Relaxed point defects in Hg4CdTe5 (P3m1)

Each is one defect in a periodic cell, named by the atoms that it adds and removes. Nearby atoms may have rearranged, and its site needn't be the most stable one. Unless it was free, the lattice is the bulk crystal's, which may come from another functional.

One Cd vacancy (Cd7Hg32Te40), relaxed in r2SCAN+rVV10:
79
Lattice="-9.2123 0 0 4.6062 -7.9781 0 0 0 37.8335" pbc="T T T"
Hg -4.606 0 0.142
Hg -2.302 -3.988 0.224
Hg 2.302 -3.988 0.224
Hg 0 -0.001 0.224
Te -4.606 0 2.935
Te -4.606 -7.754 2.967
Te -6.715 -4.101 2.967
Te -2.497 -4.101 2.967
Cd 0 -5.188 3.672
Cd -7.022 -1.395 3.672
Cd -2.19 -1.395 3.672
Te -4.606 -5.319 6.2
Te 0 -5.257 6.556
Te -6.963 -1.361 6.556
Te -2.249 -1.361 6.556
Hg -4.606 0 7.248
Hg -4.606 -7.79 7.478
Hg -6.746 -4.083 7.478
Hg -2.466 -4.083 7.478
Te -4.606 0 10.207
Te -4.606 -7.968 10.324
Te -6.9 -3.994 10.324
Te -2.312 -3.994 10.324
Cd 0 -5.357 11.208
Cd -6.876 -1.311 11.208
Cd -2.336 -1.311 11.208
Cd -4.606 -5.319 11.286
Te -4.606 -5.319 14.131
Te 0 -5.327 14.074
Te -6.902 -1.326 14.074
Te -2.31 -1.326 14.074
Hg -2.287 -3.98 15.042
Hg 2.287 -3.98 15.042
Hg 0 -0.018 15.042
Hg -4.606 0 15.066
Te -2.299 -3.987 17.893
Te 2.299 -3.987 17.893
Te -4.606 0 17.907
Te 0 -0.005 17.893
Hg -4.606 -5.319 18.844
Hg 0 -5.315 18.868
Hg -6.913 -1.332 18.868
Hg -2.3 -1.332 18.868
Te -4.606 -5.319 21.693
Te 0 -5.316 21.709
Te -6.911 -1.331 21.709
Te -2.301 -1.331 21.709
Hg -4.606 -7.972 22.681
Hg -6.904 -3.992 22.681
Hg -2.309 -3.992 22.681
Hg -4.606 0 22.672
Te -4.606 -7.975 25.517
Te -6.906 -3.991 25.517
Te -2.306 -3.991 25.517
Te -4.606 0 25.51
Hg -4.606 -5.319 26.513
Hg 0 -5.32 26.492
Hg -6.908 -1.329 26.492
Hg -2.304 -1.329 26.492
Te -4.606 -5.319 29.337
Te 0 -5.322 29.322
Te -6.906 -1.328 29.322
Te -2.306 -1.328 29.322
Hg -2.296 -3.985 30.316
Hg 2.296 -3.985 30.316
Hg -4.606 0 30.329
Hg 0 -0.008 30.316
Te -2.302 -3.989 33.135
Te 2.302 -3.989 33.135
Te -4.606 0 33.147
Te 0 -0.001 33.135
Hg -4.606 -5.319 34.15
Hg 0 -5.314 34.154
Hg -6.913 -1.332 34.154
Hg -2.299 -1.332 34.154
Te -4.606 -5.319 36.934
Te 0 -5.306 36.958
Te -6.921 -1.336 36.958
Te -2.292 -1.336 36.958

One interstitial Cu atom (Cd8CuHg32Te40), relaxed in r2SCAN+rVV10 with the lattice free:
81
Lattice="4.6341 8.0126 0.0014 4.6214 -8.0053 0.0148 -0.0666 0.0319 -37.7122" pbc="T T T"
Hg -0.048 0.039 -37.707
Te 2.239 -3.952 -34.888
Te 6.872 -3.949 -34.88
Te 4.558 0.053 -34.877
Te 9.179 0.059 -34.861
Cd 4.555 -5.276 -33.956
Cd 2.24 -1.282 -33.96
Cd 4.563 2.724 -33.956
Cd 6.866 -1.283 -33.942
Te 4.555 -5.298 -31.125
Te 2.252 -1.288 -31.126
Te 6.876 -1.296 -31.11
Te 4.561 2.714 -31.123
Hg 6.861 -3.968 -30.177
Hg 4.566 0.046 -30.185
Hg 9.188 0.047 -30.186
Hg 6.876 4.053 -30.203
Te 6.874 4.029 -27.358
Te 6.857 -3.987 -27.336
Te 4.558 0.021 -27.342
Te 9.182 0.038 -27.342
Cd 2.233 -1.316 -26.452
Cd 4.541 -5.31 -26.406
Cd 6.878 -1.314 -26.438
Cd 4.561 2.698 -26.448
Te 4.516 -5.332 -23.558
Te 2.238 -1.318 -23.61
Te 6.893 -1.35 -23.596
Te 4.562 2.72 -23.606
Hg 4.578 0.032 -22.823
Hg 6.839 -4.019 -22.646
Hg 9.185 -0.003 -22.639
Hg 6.858 4.051 -22.614
Te 4.547 -0.045 -19.918
Te 9.163 0.002 -19.788
Te 2.301 3.973 -19.812
Te 6.714 4.112 -19.76
Hg 4.46 -5.245 -19.424
Hg 6.828 -1.347 -18.971
Hg 2.252 -1.206 -18.789
Hg 4.551 2.499 -18.818
Te 4.567 -5.473 -16.13
Te 6.908 -1.431 -16.081
Te 2.399 -1.179 -15.969
Te 4.458 2.756 -16.017
Hg 2.255 -3.938 -15.723
Hg 4.857 0.161 -15.086
Hg 4.569 7.742 -15.003
Hg 6.618 -4.007 -14.925
Cu 4.168 -5.925 -13.62
Te 2.424 -4.141 -12.539
Te 4.653 0.039 -12.266
Te 2.52 3.935 -12.191
Te -0.001 -0.001 -12.132
Hg 2.402 -1.486 -11.522
Hg 6.865 -1.401 -11.388
Hg 4.763 -5.115 -11.103
Hg 4.992 2.633 -11.134
Te 2.384 -1.371 -8.633
Te 6.938 -1.3 -8.528
Te 4.55 -5.385 -8.384
Te 4.554 2.705 -8.406
Hg 0.091 -0.157 -7.591
Hg 6.785 -3.906 -7.524
Hg 4.636 0.004 -7.532
Hg 6.861 4.063 -7.506
Te 4.594 -7.968 -4.754
Te 2.335 -3.956 -4.695
Te 4.598 -0.022 -4.717
Te 2.379 4.004 -4.725
Hg 4.671 -5.284 -3.778
Hg 6.933 -1.332 -3.78
Hg 4.712 2.635 -3.777
Hg 2.23 -1.28 -3.73
Te 4.613 -5.331 -0.951
Te 4.603 2.715 -0.952
Te 2.336 -1.31 -0.92
Te 6.95 -1.289 -0.95
Hg 6.89 -3.95 -0.004
Hg 4.652 0.06 0
Hg 6.929 4.014 -0.015
